Relaxed surfaces of InBi13Pd7 (R3)

Miller indices refer to the conventional cell with roughly a = 12.7 Å, c = 11.8 Å. A slab's termination, or an adsorbate's site, needn't be the most stable one. Unless it was free, the lattice is the bulk crystal's, which may come from another functional.

A (21-31) slab (26 Bi, 2 In and 14 Pd atoms), relaxed in RPBE with the first 14 atoms held:
42
Lattice="8.4448 0 0 4.1781 17.0902 0 0 0 20.4572" pbc="T T F"
Bi 8.424 0.038 9.243
Bi 4.24 2.45 9.248
Bi 8.41 4.862 9.241
Bi 4.199 7.331 9.223
Bi 8.428 9.803 9.199
Bi 4.153 12.218 9.201
Bi 8.421 14.632 9.2
Bi 2.815 0.002 11.211
In 7.032 2.44 11.215
Bi 2.805 4.887 11.209
Bi 7.012 7.324 11.211
Bi 2.789 9.769 11.214
Bi 7.004 12.212 11.218
Bi 11.219 14.65 11.213
Bi 9.839 7.335 7.342
Bi 5.601 9.776 7.34
Bi 5.594 14.645 7.334
Bi 5.627 0.007 7.372
Bi 1.384 2.43 7.369
Bi 5.617 4.913 7.388
In 9.808 12.217 7.512
Pd 2.798 4.874 8.28
Pd 7.036 7.348 8.273
Pd 2.807 9.753 8.258
Pd 6.963 12.211 8.267
Pd 11.24 14.691 8.271
Pd 6.999 17.082 8.284
Pd 7.025 2.451 8.363
Pd 4.224 2.456 12.15
Pd 8.405 4.845 12.146
Pd 8.416 0.039 12.151
Pd 4.208 7.309 12.181
Pd 8.423 9.781 12.154
Pd 4.177 12.203 12.157
Pd 8.422 14.66 12.156
Bi 5.654 0.078 13.022
Bi 1.337 2.449 13.014
Bi 5.647 4.824 13.032
Bi 9.827 7.313 13.049
Bi 5.587 14.659 13.05
Bi 5.606 9.76 13.078
Bi 9.824 12.208 13.092

A (21-31) slab (26 Bi, 2 In and 14 Pd atoms), relaxed in RPBE with the first 21 atoms held:
42
Lattice="8.4448 0 0 4.1781 17.0902 0 0 0 20.4572" pbc="T T F"
Bi 5.627 0.007 6.122
Bi 1.384 2.43 6.119
Bi 5.617 4.913 6.138
Bi 9.839 7.335 6.092
Bi 5.601 9.776 6.09
Bi 5.594 14.645 6.084
In 9.808 12.217 6.262
Pd 2.798 4.874 7.03
Pd 7.036 7.348 7.023
Pd 2.807 9.753 7.008
Pd 6.963 12.211 7.017
Pd 11.24 14.691 7.021
Pd 6.999 17.082 7.034
Pd 7.025 2.451 7.113
Bi 8.428 9.803 7.949
Bi 8.424 0.038 7.993
Bi 4.24 2.45 7.998
Bi 8.41 4.862 7.991
Bi 4.199 7.331 7.973
Bi 4.153 12.218 7.951
Bi 8.421 14.632 7.95
Bi 2.789 4.912 10.145
Bi 11.206 14.627 10.139
Bi 6.991 17.071 10.129
In 7.006 2.454 10.21
Bi 7.019 7.363 10.155
Bi 2.775 9.787 10.165
Bi 7.001 12.211 10.152
Pd 8.402 0.035 10.962
Pd 4.216 2.459 10.97
Pd 8.393 4.859 10.973
Pd 4.2 7.338 11.026
Pd 8.42 9.798 11.012
Pd 4.176 12.208 11.008
Pd 8.412 14.647 10.997
Bi 5.647 0.067 11.908
Bi 1.34 2.448 11.882
Bi 5.633 4.848 11.921
Bi 5.576 14.662 11.95
Bi 9.823 7.325 11.971
Bi 5.598 9.778 12
Bi 9.818 12.213 12.011

A (21-31) slab with CO2H added as an adsorbate (26 Bi, 1 C, 1 H, 2 In, 2 O and 14 Pd atoms), relaxed in RPBE with the first 21 atoms held:
46
Lattice="8.4448 0 0 4.1781 17.0902 0 0 0 20.4572" pbc="T T F"
Bi 5.606 9.76 6.129
Bi 9.824 12.208 6.115
Bi 5.654 0.078 6.185
Bi 1.337 2.449 6.193
Bi 5.647 4.824 6.175
Bi 9.827 7.313 6.158
Bi 5.587 14.659 6.158
Pd 4.208 7.309 7.026
Pd 8.416 0.039 7.057
Pd 4.224 2.456 7.057
Pd 8.405 4.845 7.062
Pd 8.423 9.781 7.053
Pd 4.177 12.203 7.05
Pd 8.422 14.66 7.052
Bi 2.815 0.002 7.996
In 7.032 2.44 7.993
Bi 2.805 4.887 7.998
Bi 7.012 7.324 7.997
Bi 2.789 9.769 7.993
Bi 7.004 12.212 7.989
Bi 11.219 14.65 7.994
Bi 4.227 2.499 10.112
Bi 0.013 0.002 10.152
Bi 8.474 4.904 10.152
Bi 4.211 7.311 10.231
Bi 8.373 9.646 10.183
Bi 4.211 12.242 10.21
Bi 8.433 14.7 10.177
Pd 7.051 2.48 10.903
Pd 2.842 0.047 11.01
Pd 2.802 9.74 11.036
Pd 7.004 12.191 11.021
Pd 2.809 4.887 11.053
Pd 7.005 7.28 11.069
Pd 11.243 14.707 11.36
In 9.767 12.115 11.641
Bi 5.621 0.127 11.98
Bi 1.388 2.446 11.991
Bi 5.634 4.864 12.018
Bi 5.585 9.777 12.048
Bi 5.699 14.654 12.043
Bi 9.85 7.317 12.086
C 10.906 14.179 13.365
O 10.323 13.131 13.739
O 11.352 15.01 14.356
H 11.107 14.588 15.213

A (21-31) slab with CO2H added as an adsorbate (26 Bi, 1 C, 1 H, 2 In, 2 O and 14 Pd atoms), relaxed in RPBE with the first 21 atoms held:
46
Lattice="8.4448 0 0 4.1781 17.0902 0 0 0 20.4572" pbc="T T F"
Bi 5.606 9.76 6.129
Bi 9.824 12.208 6.115
Bi 5.654 0.078 6.185
Bi 1.337 2.449 6.193
Bi 5.647 4.824 6.175
Bi 9.827 7.313 6.158
Bi 5.587 14.659 6.158
Pd 4.208 7.309 7.026
Pd 8.416 0.039 7.057
Pd 4.224 2.456 7.057
Pd 8.405 4.845 7.062
Pd 8.423 9.781 7.053
Pd 4.177 12.203 7.05
Pd 8.422 14.66 7.052
Bi 2.815 0.002 7.996
In 7.032 2.44 7.993
Bi 2.805 4.887 7.998
Bi 7.012 7.324 7.997
Bi 2.789 9.769 7.993
Bi 7.004 12.212 7.989
Bi 11.219 14.65 7.994
Bi 4.21 2.453 10.144
Bi 8.444 4.851 10.129
Bi 8.448 0.05 10.157
Bi 4.171 7.366 10.23
Bi 8.433 9.687 10.175
Bi 4.217 12.211 10.211
Bi 8.337 14.771 10.175
Pd 7.009 2.456 10.918
Pd 2.782 0.058 11.045
Pd 2.809 4.87 11.031
Pd 7.018 7.278 11.036
Pd 6.994 12.225 11.011
Pd 11.213 14.709 10.993
Pd 2.798 9.791 11.436
In 9.761 12.272 11.562
Bi 5.637 0.039 12.01
Bi 1.369 2.464 12.036
Bi 5.618 4.877 11.983
Bi 5.752 9.744 12.05
Bi 5.561 14.641 12.038
Bi 9.804 7.253 12.081
C 2.68 10.061 13.514
O 10.101 10.942 13.935
O 3.399 9.573 14.368
H 10.184 11.017 14.914

A (21-31) slab (26 Bi, 2 In and 14 Pd atoms), relaxed in RPBE with the first 21 atoms held:
42
Lattice="8.4448 0 0 4.1781 17.0902 0 0 0 20.4572" pbc="T T F"
Bi 5.606 9.76 6.129
Bi 9.824 12.208 6.115
Bi 5.654 0.078 6.185
Bi 1.337 2.449 6.193
Bi 5.647 4.824 6.175
Bi 9.827 7.313 6.158
Bi 5.587 14.659 6.158
Pd 4.208 7.309 7.026
Pd 8.416 0.039 7.057
Pd 4.224 2.456 7.057
Pd 8.405 4.845 7.062
Pd 8.423 9.781 7.053
Pd 4.177 12.203 7.05
Pd 8.422 14.66 7.052
Bi 2.815 0.002 7.996
In 7.032 2.44 7.993
Bi 2.805 4.887 7.998
Bi 7.012 7.324 7.997
Bi 2.789 9.769 7.993
Bi 7.004 12.212 7.989
Bi 11.219 14.65 7.994
Bi 4.238 2.459 10.145
Bi 0.031 0.04 10.162
Bi 8.474 4.891 10.16
Bi 4.219 7.309 10.23
Bi 8.404 9.705 10.207
Bi 4.206 12.227 10.21
Bi 8.372 14.703 10.191
Pd 7.043 2.463 10.921
Pd 2.826 0.035 11.043
Pd 2.821 4.871 11.045
Pd 2.805 9.749 11.044
Pd 6.992 12.206 11.039
Pd 11.226 14.709 11.001
Pd 7.03 7.3 11.064
In 9.801 12.215 11.676
Bi 5.655 0.034 11.991
Bi 1.387 2.447 12.027
Bi 5.643 4.874 12.01
Bi 5.603 9.764 12.04
Bi 5.585 14.653 12.042
Bi 9.859 7.318 12.071

A (21-31) slab with CO2H added as an adsorbate (26 Bi, 1 C, 1 H, 2 In, 2 O and 14 Pd atoms), relaxed in RPBE with the first 21 atoms held:
46
Lattice="8.4448 0 0 4.1781 17.0902 0 0 0 20.4572" pbc="T T F"
Bi 5.606 9.76 6.129
Bi 9.824 12.208 6.115
Bi 5.654 0.078 6.185
Bi 1.337 2.449 6.193
Bi 5.647 4.824 6.175
Bi 9.827 7.313 6.158
Bi 5.587 14.659 6.158
Pd 4.208 7.309 7.026
Pd 8.416 0.039 7.057
Pd 4.224 2.456 7.057
Pd 8.405 4.845 7.062
Pd 8.423 9.781 7.053
Pd 4.177 12.203 7.05
Pd 8.422 14.66 7.052
Bi 2.815 0.002 7.996
In 7.032 2.44 7.993
Bi 2.805 4.887 7.998
Bi 7.012 7.324 7.997
Bi 2.789 9.769 7.993
Bi 7.004 12.212 7.989
Bi 11.219 14.65 7.994
Bi 4.25 2.463 10.149
Bi 0.055 0.06 10.162
Bi 8.488 4.913 10.173
Bi 4.224 7.316 10.24
Bi 8.408 9.742 10.223
Bi 8.405 14.663 10.238
Bi 4.143 12.239 10.283
Pd 7.054 2.474 10.918
Pd 2.848 0.026 11.029
Pd 2.818 9.741 11.046
Pd 6.974 12.213 11.047
Pd 11.262 14.767 10.986
Pd 2.826 4.883 11.055
Pd 7.035 7.317 11.054
Bi 5.655 0.03 11.997
Bi 1.409 2.45 12.037
Bi 5.65 4.882 12.017
In 9.748 12.169 11.967
Bi 9.85 7.35 12.087
Bi 5.615 9.779 12.068
Bi 5.599 14.652 12.07
O 9.42 10.983 14.109
O 9.974 13.156 14.093
C 9.687 12.069 14.699
H 9.675 12.092 15.809
